Relaxed structures: Pd6S

In Pd6S, one Pd atom in 36 was replaced by Ni, Sn or Pt. All runs used one cell of 42 atoms, in which the atoms and the lattice relaxed.

Pd6S (P-31c), relaxed in r2SCAN:
{"group": "P-31c", "cell": {"a": 5.085, "c": 9.578}, "sites": [["Pd", "12i", 0.0311, 0.3374, 0.6165], ["S", "2c", "1/3", "2/3", 0.25]]}

Pd6S (P-31c), relaxed in PBEsol:
{"group": "P-31c", "cell": {"a": 5.046, "c": 9.444}, "sites": [["Pd", "12i", 0.0323, 0.3373, 0.617], ["S", "2c", "1/3", "2/3", 0.25]]}

Pd6S (P-31c), relaxed in HISS:
{"group": "P-31c", "cell": {"a": 5.035, "c": 9.758}, "sites": [["Pd", "12i", 0.0197, 0.3377, 0.1173], ["S", "2d", "1/3", "2/3", 0.75]]}

Ni substituting for Pd in Pd6S (P-31c), 1 in 36, relaxed in r2SCAN:
42
Lattice="-7.6124 4.3801 -0.029 -7.6171 -4.3882 -0.0216 5.1084 -0.0054 9.584" pbc="T T T"
Pd -8.559 -3.055 1.107
Pd -10.864 -1.483 1.08
Pd -5.762 -1.483 1.092
Pd -13.575 0.129 1.072
Pd -8.51 0.135 1.085
Pd -3.44 0.116 1.096
Pd -6.003 1.349 1.102
Pd -11.036 1.356 1.055
Pd -8.316 2.903 1.094
S -7.608 -1.461 2.356
S -2.533 -1.459 2.423
S -5.076 2.924 2.392
Pd -11.787 0.14 3.639
Pd -6.714 -3.038 3.68
Pd -9.443 -1.496 3.656
Pd -4.393 -1.491 3.673
Pd -6.708 0.124 3.659
Pd -1.633 0.158 3.714
Pd -9.2 1.334 3.67
Pd -4.138 1.33 3.653
Pd -6.92 2.908 3.662
Ni -0.656 1.487 5.804
Pd -3.198 -2.915 5.903
Pd -6.058 -1.4 5.893
Pd -0.935 -1.275 5.929
Pd -8.525 -0.224 5.883
Pd -3.476 -0.149 5.907
Pd 1.601 -0.103 5.92
Pd -5.773 1.472 5.874
Pd -3.488 3.031 5.886
S -2.34 1.452 7.016
S -7.632 1.44 7.109
S -5.034 -2.927 7.174
Pd 0.985 -1.404 8.44
Pd -6.661 -0.114 8.414
Pd -1.603 -0.126 8.449
Pd -4.219 1.468 8.378
Pd 0.714 1.458 8.423
Pd -1.569 3.017 8.444
Pd -1.817 -2.915 8.468
Pd -4.111 -1.35 8.458
Pd 3.47 -0.146 8.471

Ni substituting for Pd in Pd6S (P-31c), 1 in 36, relaxed in PBEsol:
42
Lattice="-7.5612 4.3475 -0.0271 -7.5647 -4.3534 -0.02 5.0719 -0.0059 9.4437" pbc="T T T"
Pd -10.962 1.347 1.046
Pd -8.504 -3.036 1.099
Pd -10.791 -1.471 1.069
Pd -5.717 -1.47 1.083
Pd -13.485 0.135 1.065
Pd -8.459 0.14 1.082
Pd -3.42 0.118 1.081
Pd -5.962 1.334 1.097
Pd -8.255 2.883 1.09
S -7.555 -1.449 2.327
S -2.515 -1.443 2.396
S -5.042 2.904 2.366
Pd -6.656 -3.024 3.615
Pd -9.392 -1.481 3.59
Pd -4.371 -1.476 3.615
Pd -6.659 0.132 3.606
Pd -11.696 0.153 3.579
Pd -9.132 1.32 3.616
Pd -4.108 1.31 3.595
Pd -6.882 2.885 3.608
Pd -1.616 0.166 3.656
Ni -0.625 1.468 5.735
Pd -3.164 -2.893 5.826
Pd -6.015 -1.377 5.811
Pd -8.476 -0.238 5.802
Pd -3.46 -0.157 5.828
Pd 1.594 -0.112 5.835
Pd -5.725 1.461 5.8
Pd -3.473 3.018 5.802
Pd -0.934 -1.252 5.851
S -2.332 1.444 6.902
S -7.591 1.425 6.993
S -5 -2.904 7.066
Pd -1.81 -2.891 8.342
Pd 0.973 -1.393 8.306
Pd -4.085 -1.337 8.335
Pd -6.618 -0.114 8.285
Pd -1.601 -0.122 8.327
Pd 3.447 -0.149 8.343
Pd 0.697 1.444 8.286
Pd -4.193 1.457 8.251
Pd -1.563 2.994 8.321

Pt substituting for Pd in Pd6S (P-31c), 1 in 36, relaxed in r2SCAN:
42
Lattice="-7.6352 4.4027 -0.0039 -7.6346 -4.4017 -0.0018 5.0935 -0.0025 9.5775" pbc="T T T"
Pd -8.576 -3.059 1.125
Pd -10.889 -1.488 1.114
Pd -5.78 -1.487 1.116
Pd -13.621 0.135 1.108
Pd -8.546 0.147 1.118
Pd -3.454 0.135 1.108
Pd -11.105 1.352 1.098
Pd -6.025 1.353 1.116
Pd -8.332 2.919 1.116
S -7.631 -1.458 2.379
S -2.543 -1.466 2.393
S -5.094 2.936 2.402
Pd -6.694 -3.056 3.653
Pd -9.482 -1.487 3.663
Pd -4.388 -1.492 3.672
Pd -11.813 0.14 3.666
Pd -6.727 0.137 3.67
Pd -1.647 0.13 3.69
Pd -4.159 1.34 3.671
Pd -9.242 1.352 3.678
Pd -6.939 2.915 3.676
Pd -3.233 -2.921 5.91
Pd -6.03 -1.363 5.899
Pd -0.937 -1.326 5.925
Pd -8.543 -0.153 5.903
Pd -3.482 -0.145 5.919
Pd 1.641 -0.122 5.903
Pd -5.803 1.487 5.901
Pt -0.673 1.49 5.86
Pd -3.502 3.051 5.902
S -2.497 1.464 7.14
S -5.068 -2.932 7.196
S -7.65 1.463 7.177
Pd -6.718 -0.133 8.449
Pd -4.356 1.484 8.44
Pd 0.694 1.479 8.442
Pd -1.848 -2.918 8.472
Pd 0.945 -1.362 8.455
Pd -4.149 -1.348 8.478
Pd -1.648 -0.134 8.476
Pd 3.455 -0.144 8.468
Pd -1.611 3.051 8.463

Pt substituting for Pd in Pd6S (P-31c), 1 in 36, relaxed in PBEsol:
42
Lattice="-7.5778 4.3727 0 -7.5757 -4.3692 -0.0002 5.0513 -0.001 9.4376" pbc="T T T"
Pd -8.513 -3.041 1.115
Pd -10.8 -1.473 1.107
Pd -5.731 -1.475 1.107
Pd -13.522 0.142 1.101
Pd -3.432 0.141 1.101
Pd -8.486 0.154 1.111
Pd -11.027 1.338 1.092
Pd -5.982 1.337 1.107
Pd -8.261 2.901 1.109
S -7.574 -1.447 2.349
S -2.524 -1.457 2.359
S -5.057 2.916 2.37
Pd -6.638 -3.04 3.596
Pd -9.416 -1.476 3.611
Pd -4.361 -1.478 3.615
Pd -11.718 0.149 3.61
Pd -6.672 0.144 3.614
Pd -1.63 0.137 3.627
Pd -9.169 1.336 3.623
Pd -4.124 1.327 3.615
Pd -6.895 2.897 3.621
Pd -3.204 -2.899 5.83
Pd -5.987 -1.34 5.82
Pd -0.936 -1.31 5.842
Pd -8.485 -0.155 5.826
Pd -3.458 -0.149 5.837
Pd 1.624 -0.129 5.822
Pd -5.752 1.478 5.825
Pt -0.662 1.479 5.787
Pd -3.479 3.041 5.824
S -2.493 1.456 7.044
S -5.034 -2.909 7.091
S -7.593 1.456 7.076
Pd -1.843 -2.894 8.343
Pd 0.936 -1.34 8.327
Pd -6.667 -0.137 8.324
Pd -1.634 -0.137 8.347
Pd 3.429 -0.146 8.34
Pd -4.339 1.477 8.318
Pd 0.679 1.47 8.318
Pd -1.599 3.038 8.336
Pd -4.118 -1.329 8.351

Pt substituting for Pd in Pd6S (P-31c), 1 in 36, relaxed in HISS:
42
Lattice="-7.5544 4.3538 -0.0095 -7.5597 -4.363 -0.0002 5.044 -0.0071 9.7615" pbc="T T T"
Pd -8.462 -2.984 1.146
Pd -10.833 -1.482 1.135
Pd -5.775 -1.479 1.148
Pd -13.454 0.079 1.141
Pd -8.429 0.089 1.141
Pd -3.385 0.084 1.134
Pd -10.964 1.378 1.133
Pd -5.938 1.382 1.142
Pd -8.304 2.884 1.138
S -7.554 -1.452 2.42
S -2.52 -1.449 2.44
S -5.035 2.9 2.438
Pd -6.664 -2.978 3.727
Pd -9.326 -1.479 3.714
Pd -4.287 -1.489 3.738
Pd -11.726 0.073 3.733
Pd -6.687 0.077 3.727
Pd -9.176 1.384 3.734
Pd -4.141 1.369 3.725
Pd -6.807 2.88 3.728
Pd -1.657 0.078 3.757
Pd -3.26 -2.897 6.034
Pd -5.946 -1.409 6.024
Pd -0.895 -1.372 6.044
Pd -8.424 -0.104 6.018
Pd -3.407 -0.096 6.041
Pd 1.647 -0.074 6.025
Pd -5.797 1.465 6.01
Pt -0.739 1.479 5.975
Pd -3.425 2.952 6.021
S -5.023 -2.914 7.331
S -7.561 1.439 7.31
S -2.467 1.439 7.301
Pd -1.768 -2.9 8.625
Pd -4.13 -1.393 8.623
Pd 0.911 -1.407 8.616
Pd -6.68 -0.095 8.603
Pd -1.652 -0.103 8.628
Pd 3.392 -0.1 8.615
Pd -4.259 1.461 8.595
Pd 0.746 1.457 8.592
Pd -1.612 2.967 8.62
